Relaxed surfaces of AgLiY2Te4 (P-4)

Miller indices refer to the conventional cell with roughly a = 7.1 Å, c = 4.6 Å. A slab's termination, or an adsorbate's site, needn't be the most stable one. Unless it was free, the lattice is the bulk crystal's, which may come from another functional.

A (001) slab (3 Ag, 3 Li, 12 Te and 6 Y atoms), relaxed in r2SCAN+rVV10:
24
Lattice="7.2413 0 0 0 7.2413 0 0 0 26.7657" pbc="T T F"
Te 2.061 1.585 7.534
Te 5.18 5.657 7.534
Y 0 3.621 8.254
Ag 0 0 8.776
Li 3.621 3.621 8.904
Y 3.621 0 9.631
Te 5.722 2.09 10.203
Te 1.519 5.152 10.203
Te 2.151 1.486 12.102
Te 5.09 5.755 12.102
Y 0 3.621 12.505
Ag 0 0 13.383
Li 3.621 3.621 13.383
Y 3.621 0 14.26
Te 5.755 2.151 14.664
Te 1.486 5.09 14.664
Te 2.09 1.519 16.563
Te 5.152 5.722 16.563
Y 0 3.621 17.135
Li 3.621 3.621 17.862
Ag 0 0 17.989
Y 3.621 0 18.512
Te 5.657 2.061 19.232
Te 1.585 5.18 19.232

A (110) slab (6 Ag, 6 Li, 24 Te and 12 Y atoms), relaxed in r2SCAN+rVV10:
48
Lattice="9.0453 0 0 0 10.2408 0 0 0 30.6612" pbc="T T F"
Li 7.852 6.069 7.437
Te 1.166 7.395 8.011
Te 5.827 7.713 8.037
Ag 1.13 9.922 8.885
Te 3.502 0.61 9.931
Y 3.543 7.68 9.904
Te 7.982 4.622 10.016
Te 7.928 0.635 10.121
Te 3.429 4.64 10.092
Y 7.949 7.759 10.13
Y 1.204 2.636 10.408
Y 5.663 2.71 10.383
Te 1.259 7.805 12.242
Te 5.664 7.761 12.263
Ag 4.498 5.142 12.713
Ag 0.036 5.244 12.65
Li 4.141 10.123 12.707
Li 8.874 10.204 12.758
Te 5.651 2.446 13.283
Te 1.156 2.525 13.307
Te 7.809 5.591 15.221
Y 3.423 2.565 15.342
Y 7.946 2.555 15.319
Te 3.3 5.594 15.288
Y 1.016 7.673 15.316
Y 5.539 7.688 15.345
Te 3.286 9.77 15.44
Te 7.823 9.767 15.373
Te 5.679 2.596 17.354
Te 1.129 2.674 17.378
Li 4.351 5.157 17.903
Ag 9.02 10.219 17.948
Li 8.663 5.239 17.955
Ag 4.558 10.117 18.011
Te 1.142 7.6 18.398
Te 5.781 7.556 18.42
Y 1.141 2.411 20.278
Y 5.727 2.484 20.253
Te 3.405 4.485 20.54
Y 3.426 7.602 20.531
Te 3.459 0.498 20.646
Te 7.952 0.481 20.569
Te 8.024 4.51 20.731
Y 8.065 7.681 20.757
Ag 5.653 5.44 21.776
Te 1.304 7.648 22.624
Te 5.689 7.966 22.65
Li 3.33 9.292 23.224

A (101) slab (3 Ag, 3 Li, 12 Te and 6 Y atoms), relaxed in r2SCAN+rVV10 with the first 8 atoms held:
24
Lattice="7.2413 0 0 0 8.5377 0 0 0 25.3854" pbc="T T F"
Te 5.76 8.38 11.486
Te 5.079 4.176 11.633
Li 3.621 1.721 11.74
Y 0 2.265 12.611
Y 3.621 6.643 12.787
Ag 0 7.187 13.658
Te 1.482 4.712 13.777
Te 2.162 0.547 13.899
Te 5.883 5.988 7.56
Te 5.046 1.686 7.715
Li 3.915 7.825 8.178
Y 3.911 4.171 8.935
Y 7.113 8.454 8.869
Ag 7.199 4.786 9.728
Te 1.499 2.362 9.917
Te 2.191 6.631 9.956
Te 5.685 2.317 15.368
Te 5.093 6.58 15.496
Li 3.623 4.191 15.649
Y 0.204 4.702 16.432
Y 3.445 0.437 16.595
Ag 0.391 1.156 16.889
Te 1.321 7.23 17.7
Te 2.294 3.024 17.781
